Relaxed structures from a DFT study of gaseous TaO(OMe); name: methoxooxotantalum

They can include metastable forms and fragments. An ion may have rearranged or come apart. Learned potentials proposed many of the starting structures.

The neutral form of TaO(OMe) (1 C, 3 H, 2 O and 1 Ta atoms, singlet), relaxed in ωB97X-D3(BJ):
7
pbc="F F F"
Ta 0.992 1.712 0.858
O 0.917 0.86 2.329
C -0.411 -0.575 -0.642
O 0.217 0.684 -0.469
H -0.501 -1.086 0.319
H -1.402 -0.417 -1.07
H 0.188 -1.179 -1.325

The cation of TaO(OMe) (1 C, 3 H, 2 O and 1 Ta atoms, charge +1, doublet), relaxed in ωB97X-D3(BJ):
7
pbc="F F F"
Ta 1.011 1.731 0.823
O 0.855 0.866 2.252
C -0.414 -0.599 -0.624
O 0.25 0.667 -0.413
H -0.506 -1.108 0.336
H -1.391 -0.384 -1.054
H 0.195 -1.173 -1.32

The anion of TaO(OMe) (1 C, 3 H, 2 O and 1 Ta atoms, charge -1, doublet), relaxed in ωB97X-D3(BJ):
7
pbc="F F F"
Ta 1.327 1.379 0.987
O 0.551 1.671 2.523
C -0.408 -0.634 -0.708
O 0.653 0.217 -0.423
H -0.42 -1.501 -0.032
H -1.375 -0.121 -0.61
H -0.328 -1.01 -1.737
